Trigonal Ca2FeRh3 from first principles

Ca2FeRh3 was modelled from Ca2MnRh3 (R-3m; itself a constructed crystal) by replacing Mn by Fe.

VASP relaxed the cell in PBEsol, with PBE PAW potentials (Ca_sv, Fe, Rh_pv), a 500 eV cutoff, Gaussian smearing of 0.1 eV. That geometry also served for r2SCAN (VASP). A copy was also relaxed with the machine-learned potential SevenNet-0.

Computing times, on virtual CPUs of a shared Intel Xeon server
Method | k-points | One run
PBEsol (VASP) | 7×7×7 | not given
r2SCAN (VASP) | 7×7×7 | not given
SevenNet-0 | n/a | under 1 s on 1 CPU
PBEsol+DMFT (w2dynamics) | 10×10×10 | 12 min on 8 CPUs
One run is the wall time to compute the 12-atom cell from scratch, at fixed geometry with those k-points, plus any analysis of its bands, orbitals and charges, which differs between methods. DMFT's k-points and times are for primitive cells, which can have fewer atoms, and one run covers its bands and all the iterations of its loop.

The density of states is a broadened average over interpolated bands, and can be 20% or more from the value at the Fermi level itself. Bulk Ca2FeRh3 was computed with one antiparallel order, which can lower its symmetry. At its relaxed geometry under PBEsol, the parallel order ends about 100 meV per magnetic atom lower, so the moment, gap and stability given are not the ground state's.

data_Ca2FeRh3
_symmetry_space_group_name_H-M 'R-3m'
_symmetry_Int_Tables_number 166
_cell_length_a 5.419
_cell_length_b 5.419
_cell_length_c 12.001
_cell_angle_alpha 90
_cell_angle_beta 90
_cell_angle_gamma 120
loop_
_atom_site_label
_atom_site_fract_x
_atom_site_fract_y
_atom_site_fract_z
Ca1 0 0 0.3747
Fe1 0 0 0
Rh1 0 0.5 0.5

At 0 K, SevenNet-0 finds no imaginary vibration in a supercell of 48 atoms.

Formation energy (eV/atom): PBEsol gives −0.265, SevenNet-0 gives −0.373
Volume per atom (Å³): PBEsol gives 16.95, SevenNet-0 gives 17.69
Bulk modulus (GPa): SevenNet-0 gives 92
Density of states within 0.4 eV of E_F (states/eV per atom): PBEsol gives 1.00, r2SCAN gives 0.72

It has no band gap in PBEsol, and the states at the Fermi level are mainly Rh d and Fe d. Dynamical mean-field theory (PBEsol+DMFT in w2dynamics; U = 6.6 eV and J = 0.82 eV on Fe d; U = 4.5 eV and J = 0.67 eV on Rh d) describes the paramagnet at 600 K. Such results depend on U and J. The paramagnet is a metal whose carriers scatter strongly off the large moments of Fe, so no mass enhancement is given. It has unscreened d moments of up to 2.4 μB.